Relaxed structures from a DFT study of the gas-phase oxidative addition W(CO)5 + CH4 → WH(CH3)(CO)5

They can include metastable forms and fragments. Learned potentials proposed many of the starting structures.

A free molecule (6 C, 4 H, 5 O and 1 W atoms, singlet), relaxed in ωB97X-D3(BJ):
16
pbc="F F F"
W 0.296 -0.229 -0.236
C -1.285 0.788 1.081
H -2.29 0.358 0.951
H -1.043 0.746 2.154
H -1.364 1.856 0.818
C 1.437 1.361 0.47
O 2.028 2.227 0.913
C 0.914 -1.108 1.546
O 1.219 -1.573 2.538
C -1.18 -1.649 -0.598
O -2.008 -2.41 -0.769
C -0.733 0.811 -1.716
O -1.353 1.367 -2.491
C 1.74 -0.363 -1.637
O 2.563 -0.436 -2.434
H 1.06 -1.746 -0.59

An intermediate (6 C, 4 H, 5 O and 1 W atoms, singlet), relaxed in ωB97X-D3(BJ):
16
pbc="F F F"
W 0.239 -0.155 -0.416
C -0.325 1.616 -1.309
O -0.61 2.581 -1.851
C -1.526 -1.04 -1.011
O -2.478 -1.548 -1.387
C 1.047 -0.711 -2.115
O 1.527 -1.04 -3.111
C 2.04 0.7 0.103
O 3.061 1.157 0.339
C 0.843 -1.947 0.4
O 1.201 -2.956 0.801
C -1.012 0.671 1.897
H -0.013 0.2 1.727
H -1.611 0.841 0.991
H -0.819 1.636 2.38
H -1.562 -0.005 2.563
